Relaxed structures from a DFT study of atomic H adsorbed on Ru(0001) precovered with 1.3 (EtCp) per nm²

They can include metastable forms and reference structures, such as a clean host or a free molecule. Learned potentials proposed many of the starting structures, and made any amorphous part.

A slab (C14H19Ru100), relaxed in rev-vdW-DF2 with the first 50 atoms held:
133
Lattice="13.5531 0 0 -6.7765 11.7373 0 0 0 25" pbc="T T F"
Ru 0 1.565 6
Ru 2.711 1.565 6
Ru 5.421 1.565 6
Ru 8.132 1.565 6
Ru 10.842 1.565 6
Ru -1.355 3.912 6
Ru 1.355 3.912 6
Ru 4.066 3.912 6
Ru 6.777 3.912 6
Ru 9.487 3.912 6
Ru -2.711 6.26 6
Ru 0 6.26 6
Ru 2.711 6.26 6
Ru 5.421 6.26 6
Ru 8.132 6.26 6
Ru -4.066 8.607 6
Ru -1.355 8.607 6
Ru 1.355 8.607 6
Ru 4.066 8.607 6
Ru 6.776 8.607 6
Ru -5.421 10.955 6
Ru -2.711 10.955 6
Ru 0 10.955 6
Ru 2.711 10.955 6
Ru 5.421 10.955 6
Ru 1.355 0.782 8.138
Ru 4.066 0.782 8.138
Ru 6.777 0.782 8.138
Ru 9.487 0.782 8.138
Ru 12.198 0.782 8.138
Ru 0 3.13 8.138
Ru 2.711 3.13 8.138
Ru 5.421 3.13 8.138
Ru 8.132 3.13 8.138
Ru 10.843 3.13 8.138
Ru -1.355 5.477 8.138
Ru 1.355 5.477 8.138
Ru 4.066 5.477 8.138
Ru 6.777 5.477 8.138
Ru 9.487 5.477 8.138
Ru -2.711 7.825 8.138
Ru 0 7.825 8.138
Ru 2.711 7.825 8.138
Ru 5.421 7.825 8.138
Ru 8.132 7.825 8.138
Ru -4.066 10.172 8.138
Ru -1.355 10.172 8.138
Ru 1.355 10.172 8.138
Ru 4.066 10.172 8.138
Ru 6.777 10.172 8.138
Ru 0.008 1.564 10.278
Ru 2.702 1.568 10.273
Ru 5.422 1.569 10.287
Ru 8.134 1.569 10.262
Ru 10.839 1.564 10.276
Ru -1.354 3.914 10.285
Ru 1.353 3.909 10.263
Ru 4.06 3.916 10.288
Ru 6.777 3.917 10.27
Ru 9.478 3.912 10.275
Ru -2.71 6.259 10.28
Ru 0.002 6.262 10.275
Ru 2.709 6.261 10.276
Ru 5.418 6.261 10.278
Ru 8.131 6.255 10.281
Ru -4.067 8.602 10.267
Ru -1.361 8.608 10.264
Ru 1.355 8.602 10.289
Ru 4.07 8.607 10.261
Ru 6.777 8.6 10.263
Ru 2.711 10.947 10.265
Ru -5.422 10.958 10.263
Ru -2.713 10.957 10.271
Ru 0.004 10.954 10.272
Ru 5.42 10.952 10.262
Ru 4.069 0.802 12.325
Ru 6.767 0.774 12.344
Ru 12.185 0.805 12.315
Ru -0.014 3.148 12.335
Ru 2.698 3.159 12.333
Ru 5.386 3.167 12.342
Ru 10.882 3.15 12.322
Ru -1.363 5.472 12.342
Ru 4.068 5.487 12.335
Ru 6.773 5.517 12.337
Ru 9.501 5.501 12.335
Ru -2.688 7.804 12.334
Ru 5.394 7.806 12.33
Ru 8.13 7.779 12.338
Ru -1.345 10.145 12.323
Ru 1.373 10.136 12.333
Ru 4.069 10.149 12.322
Ru 9.5 0.781 12.397
Ru 8.146 3.137 12.416
Ru 1.356 5.463 12.358
Ru -0.024 7.841 12.361
Ru 2.732 7.839 12.365
Ru -4.041 10.175 12.351
Ru 6.753 10.172 12.371
Ru 1.352 0.779 12.451
H 1.352 7.042 13.415
H 5.29 3.345 14.432
C -5.563 9.69 14.418
C 8.439 0.344 14.46
C 7.094 0.928 14.471
C 9.41 1.404 14.523
C -4.313 10.439 14.469
C 6.879 10.611 14.499
C 2.106 0.131 14.602
C 0.679 0.232 14.584
C 7.264 2.384 14.58
C 8.665 2.681 14.572
H 4.001 1.163 14.668
H 2.249 3.015 14.694
H 7.92 8.636 14.713
H 7.047 5.213 14.78
H 1.859 11.057 14.79
H 6.277 0.425 14.998
H 0.126 1.077 14.998
H 10.399 1.293 14.968
H 9.091 3.589 15
H -3.437 10.035 14.983
H 5.927 10.35 14.963
C 6.169 3.247 15.143
C 3.07 1.072 15.281
C 2.54 2.458 15.61
C 6.573 4.638 15.601
H 5.695 5.21 15.934
H 5.716 2.688 15.985
H 3.295 3.06 16.135
H 3.402 0.573 16.214
H 1.643 2.406 16.246
H 7.297 4.589 16.429

A slab (C14H19Ru100), relaxed in rev-vdW-DF2 with the first 50 atoms held:
133
Lattice="13.5531 0 0 -6.7765 11.7373 0 0 0 25" pbc="T T F"
Ru 0 1.565 6
Ru 2.711 1.565 6
Ru 5.421 1.565 6
Ru 8.132 1.565 6
Ru 10.842 1.565 6
Ru -1.355 3.912 6
Ru 1.355 3.912 6
Ru 4.066 3.912 6
Ru 6.777 3.912 6
Ru 9.487 3.912 6
Ru -2.711 6.26 6
Ru 0 6.26 6
Ru 2.711 6.26 6
Ru 5.421 6.26 6
Ru 8.132 6.26 6
Ru -4.066 8.607 6
Ru -1.355 8.607 6
Ru 1.355 8.607 6
Ru 4.066 8.607 6
Ru 6.776 8.607 6
Ru -5.421 10.955 6
Ru -2.711 10.955 6
Ru 0 10.955 6
Ru 2.711 10.955 6
Ru 5.421 10.955 6
Ru 1.355 0.782 8.138
Ru 4.066 0.782 8.138
Ru 6.777 0.782 8.138
Ru 9.487 0.782 8.138
Ru 12.198 0.782 8.138
Ru 0 3.13 8.138
Ru 2.711 3.13 8.138
Ru 5.421 3.13 8.138
Ru 8.132 3.13 8.138
Ru 10.843 3.13 8.138
Ru -1.355 5.477 8.138
Ru 1.355 5.477 8.138
Ru 4.066 5.477 8.138
Ru 6.777 5.477 8.138
Ru 9.487 5.477 8.138
Ru -2.711 7.825 8.138
Ru 0 7.825 8.138
Ru 2.711 7.825 8.138
Ru 5.421 7.825 8.138
Ru 8.132 7.825 8.138
Ru -4.066 10.172 8.138
Ru -1.355 10.172 8.138
Ru 1.355 10.172 8.138
Ru 4.066 10.172 8.138
Ru 6.777 10.172 8.138
Ru 0.004 10.952 10.247
Ru 0 1.566 10.278
Ru 2.711 1.567 10.278
Ru 5.416 1.56 10.266
Ru 8.135 1.564 10.277
Ru 10.846 1.563 10.279
Ru -1.36 3.911 10.264
Ru 1.354 3.906 10.271
Ru 4.057 3.917 10.265
Ru 6.778 3.915 10.283
Ru 9.492 3.915 10.272
Ru -2.714 6.252 10.271
Ru 0.002 6.256 10.281
Ru 2.711 6.258 10.28
Ru 5.416 6.267 10.263
Ru 8.13 6.259 10.261
Ru -4.071 8.605 10.274
Ru -1.36 8.604 10.285
Ru 1.354 8.603 10.275
Ru 4.066 8.609 10.279
Ru 6.762 8.61 10.265
Ru -5.426 10.956 10.27
Ru -2.712 10.959 10.274
Ru 2.711 10.955 10.274
Ru 5.418 10.956 10.278
Ru 1.327 0.79 12.331
Ru 9.511 0.778 12.332
Ru 12.195 0.779 12.344
Ru -0.011 3.13 12.34
Ru 2.688 3.149 12.328
Ru 8.155 3.1 12.321
Ru 10.867 3.116 12.332
Ru 5.397 3.153 12.324
Ru -1.345 5.458 12.333
Ru 4.052 5.468 12.331
Ru -2.684 7.797 12.315
Ru 5.383 7.854 12.338
Ru -4.093 10.187 12.319
Ru 1.388 10.169 12.329
Ru 4.064 10.176 12.342
Ru 6.766 10.204 12.333
Ru 4.042 0.785 12.436
Ru 6.775 0.773 12.355
Ru 1.361 5.457 12.36
Ru 6.775 5.461 12.358
Ru 9.487 5.474 12.442
Ru -0.006 7.791 12.35
Ru 2.724 7.829 12.361
Ru 8.134 7.844 12.376
Ru -1.36 10.146 12.39
H 1.351 7.041 13.438
C 7.182 7.038 14.442
C 6.3 0.574 14.464
C 4.907 1.064 14.543
C 7.218 5.579 14.473
C 8.532 7.551 14.503
C -1.928 10.434 14.499
C -0.546 10.846 14.453
C -2.749 11.665 14.538
C 8.644 5.183 14.568
C 9.433 6.382 14.555
H 5.141 3.208 14.667
H 8.502 3.044 14.804
H 6.305 7.615 14.75
H 0.282 10.216 14.789
H 7.096 1.078 15.022
H 3.516 2.627 15.043
H 6.45 5.022 15.016
H -3.11 6.433 14.969
H -4.775 8.506 14.97
H -2.25 9.497 14.957
H -3.753 11.692 14.968
H 10.117 3.701 15.084
C 4.583 2.388 15.184
C 9.046 3.904 15.257
C 4.941 2.416 16.677
H 6.012 2.226 16.838
C 8.757 3.95 16.765
H 7.69 4.132 16.965
H 4.696 3.395 17.114
H 4.374 1.645 17.219
H 9.037 2.999 17.242
H 9.333 4.756 17.243

A slab (C14H19Ru100), relaxed in rev-vdW-DF2 with the first 50 atoms held:
133
Lattice="13.5531 0 0 -6.7765 11.7373 0 0 0 25" pbc="T T F"
Ru 0 1.565 6
Ru 2.711 1.565 6
Ru 5.421 1.565 6
Ru 8.132 1.565 6
Ru 10.842 1.565 6
Ru -1.355 3.912 6
Ru 1.355 3.912 6
Ru 4.066 3.912 6
Ru 6.777 3.912 6
Ru 9.487 3.912 6
Ru -2.711 6.26 6
Ru 0 6.26 6
Ru 2.711 6.26 6
Ru 5.421 6.26 6
Ru 8.132 6.26 6
Ru -4.066 8.607 6
Ru -1.355 8.607 6
Ru 1.355 8.607 6
Ru 4.066 8.607 6
Ru 6.776 8.607 6
Ru -5.421 10.955 6
Ru -2.711 10.955 6
Ru 0 10.955 6
Ru 2.711 10.955 6
Ru 5.421 10.955 6
Ru 1.355 0.782 8.138
Ru 4.066 0.782 8.138
Ru 6.777 0.782 8.138
Ru 9.487 0.782 8.138
Ru 12.198 0.782 8.138
Ru 0 3.13 8.138
Ru 2.711 3.13 8.138
Ru 5.421 3.13 8.138
Ru 8.132 3.13 8.138
Ru 10.843 3.13 8.138
Ru -1.355 5.477 8.138
Ru 1.355 5.477 8.138
Ru 4.066 5.477 8.138
Ru 6.777 5.477 8.138
Ru 9.487 5.477 8.138
Ru -2.711 7.825 8.138
Ru 0 7.825 8.138
Ru 2.711 7.825 8.138
Ru 5.421 7.825 8.138
Ru 8.132 7.825 8.138
Ru -4.066 10.172 8.138
Ru -1.355 10.172 8.138
Ru 1.355 10.172 8.138
Ru 4.066 10.172 8.138
Ru 6.777 10.172 8.138
Ru 0.001 1.567 10.264
Ru 2.71 1.561 10.257
Ru 5.421 1.56 10.277
Ru 8.133 1.564 10.278
Ru 10.838 1.564 10.272
Ru -1.351 3.918 10.275
Ru 1.342 3.909 10.277
Ru 4.065 3.919 10.281
Ru 6.779 3.913 10.258
Ru 9.475 3.91 10.293
Ru -2.709 6.257 10.278
Ru -0.002 6.26 10.267
Ru 2.705 6.261 10.285
Ru 5.411 6.269 10.26
Ru 8.129 6.26 10.27
Ru -4.066 8.606 10.284
Ru -1.351 8.61 10.276
Ru 1.355 8.611 10.274
Ru 4.065 8.61 10.28
Ru 6.774 8.604 10.276
Ru -5.425 10.95 10.259
Ru 0.006 10.949 10.28
Ru -2.713 10.953 10.27
Ru 2.708 10.956 10.27
Ru 5.425 10.953 10.27
Ru 6.782 0.733 12.35
Ru 4.052 0.764 12.32
Ru 9.493 0.751 12.331
Ru 12.184 0.777 12.346
Ru 2.715 3.146 12.311
Ru 5.401 3.118 12.335
Ru 10.828 3.162 12.332
Ru -1.347 5.512 12.337
Ru 1.366 5.494 12.333
Ru 4.027 5.515 12.335
Ru 9.516 5.512 12.321
Ru 0.016 7.82 12.338
Ru 2.713 7.827 12.342
Ru 8.128 7.838 12.335
Ru 5.417 7.858 12.334
Ru 6.792 10.122 12.333
Ru 1.373 10.156 12.338
Ru 4.048 10.155 12.332
Ru 1.375 0.78 12.39
Ru 0.011 3.13 12.428
Ru 8.136 3.147 12.407
Ru 6.781 5.49 12.392
Ru -2.711 7.806 12.358
Ru -4.053 10.16 12.351
Ru -1.349 10.175 12.357
H -2.706 9.385 13.438
C 0.32 0.339 14.45
H 6.761 0.484 14.356
H 10.811 3.389 14.438
C 12.544 0.957 14.465
C 1.319 1.373 14.52
C 5.585 3.311 14.473
C 5.788 4.762 14.451
C 7.199 5.036 14.518
C -0.799 2.411 14.582
C 0.608 2.669 14.58
C 6.905 2.693 14.572
C 7.897 3.732 14.564
H 9.239 1.111 14.783
H -0.99 5.249 14.761
H 5.017 5.47 14.769
H -6.284 11.046 14.774
H 11.718 0.476 14.997
H 2.304 1.224 14.965
H 4.716 2.865 14.962
H 1.059 3.567 15.002
H 8.865 3.617 15.049
H 7.616 5.937 14.971
C 7.091 1.295 15.089
C -1.875 3.29 15.157
C 8.486 0.947 15.582
C -1.45 4.681 15.596
H 6.348 1.137 15.894
H -2.312 5.265 15.95
H 1.768 11.626 15.873
H 11.226 2.744 16.008
H 8.769 1.568 16.446
H -0.705 4.632 16.406

A slab (C14H19Ru100), relaxed in rev-vdW-DF2 with the first 50 atoms held:
133
Lattice="13.5531 0 0 -6.7765 11.7373 0 0 0 25" pbc="T T F"
Ru 0 1.565 6
Ru 2.711 1.565 6
Ru 5.421 1.565 6
Ru 8.132 1.565 6
Ru 10.842 1.565 6
Ru -1.355 3.912 6
Ru 1.355 3.912 6
Ru 4.066 3.912 6
Ru 6.777 3.912 6
Ru 9.487 3.912 6
Ru -2.711 6.26 6
Ru 0 6.26 6
Ru 2.711 6.26 6
Ru 5.421 6.26 6
Ru 8.132 6.26 6
Ru -4.066 8.607 6
Ru -1.355 8.607 6
Ru 1.355 8.607 6
Ru 4.066 8.607 6
Ru 6.776 8.607 6
Ru -5.421 10.955 6
Ru -2.711 10.955 6
Ru 0 10.955 6
Ru 2.711 10.955 6
Ru 5.421 10.955 6
Ru 1.355 0.782 8.138
Ru 4.066 0.782 8.138
Ru 6.777 0.782 8.138
Ru 9.487 0.782 8.138
Ru 12.198 0.782 8.138
Ru 0 3.13 8.138
Ru 2.711 3.13 8.138
Ru 5.421 3.13 8.138
Ru 8.132 3.13 8.138
Ru 10.843 3.13 8.138
Ru -1.355 5.477 8.138
Ru 1.355 5.477 8.138
Ru 4.066 5.477 8.138
Ru 6.777 5.477 8.138
Ru 9.487 5.477 8.138
Ru -2.711 7.825 8.138
Ru 0 7.825 8.138
Ru 2.711 7.825 8.138
Ru 5.421 7.825 8.138
Ru 8.132 7.825 8.138
Ru -4.066 10.172 8.138
Ru -1.355 10.172 8.138
Ru 1.355 10.172 8.138
Ru 4.066 10.172 8.138
Ru 6.777 10.172 8.138
Ru 0.001 1.567 10.264
Ru 2.711 1.56 10.256
Ru 5.42 1.56 10.276
Ru 8.133 1.563 10.278
Ru 10.837 1.563 10.271
Ru -1.351 3.919 10.275
Ru 1.342 3.908 10.277
Ru 4.066 3.919 10.282
Ru 6.779 3.913 10.258
Ru 9.474 3.911 10.293
Ru -2.709 6.257 10.278
Ru -0.002 6.26 10.267
Ru 2.705 6.261 10.285
Ru 5.411 6.268 10.259
Ru 8.129 6.261 10.27
Ru -4.066 8.606 10.284
Ru -1.352 8.61 10.276
Ru 1.355 8.611 10.274
Ru 4.065 8.61 10.279
Ru 6.774 8.604 10.276
Ru 0.005 10.949 10.28
Ru -5.425 10.95 10.26
Ru -2.714 10.954 10.27
Ru 2.708 10.956 10.27
Ru 5.424 10.955 10.27
Ru 9.493 0.749 12.331
Ru 4.05 0.763 12.319
Ru 12.186 0.774 12.347
Ru 2.716 3.144 12.311
Ru 5.399 3.119 12.336
Ru 10.828 3.161 12.333
Ru -1.348 5.514 12.336
Ru 1.366 5.494 12.333
Ru 4.027 5.515 12.334
Ru 9.514 5.514 12.32
Ru 0.015 7.819 12.339
Ru 2.713 7.828 12.342
Ru 8.127 7.837 12.335
Ru 5.417 7.857 12.334
Ru 6.792 10.123 12.33
Ru 1.374 10.155 12.338
Ru 4.049 10.156 12.332
Ru 6.781 0.734 12.351
Ru 1.373 0.779 12.398
Ru 0.011 3.132 12.421
Ru 8.137 3.146 12.402
Ru 6.78 5.489 12.396
Ru -2.711 7.807 12.358
Ru -4.055 10.16 12.351
Ru -1.349 10.174 12.357
H -2.707 9.384 13.438
H 6.731 0.468 14.332
H 10.771 3.351 14.397
C 0.37 0.363 14.463
C 12.571 0.937 14.467
C 1.33 1.431 14.525
C 5.573 3.328 14.474
C 5.803 4.775 14.457
C 7.218 5.021 14.52
C -0.821 2.395 14.575
C 0.577 2.703 14.575
C 6.88 2.684 14.565
C 7.893 3.704 14.557
H 9.199 1.083 14.816
H -1.056 5.226 14.79
H 5.047 5.495 14.782
H -6.202 11.082 14.801
H 11.759 0.433 15
H 2.323 1.321 14.963
H 4.696 2.896 14.963
H 0.994 3.616 15
H 8.854 3.569 15.05
H 7.656 5.913 14.97
C 7.047 1.281 15.074
C 11.628 3.25 15.132
C 8.429 0.922 15.597
C -1.533 4.641 15.602
H 6.283 1.118 15.858
H -2.414 5.208 15.935
H 1.697 11.599 15.883
H 11.158 2.685 15.96
H -0.815 4.589 16.435
H 8.695 1.537 16.471
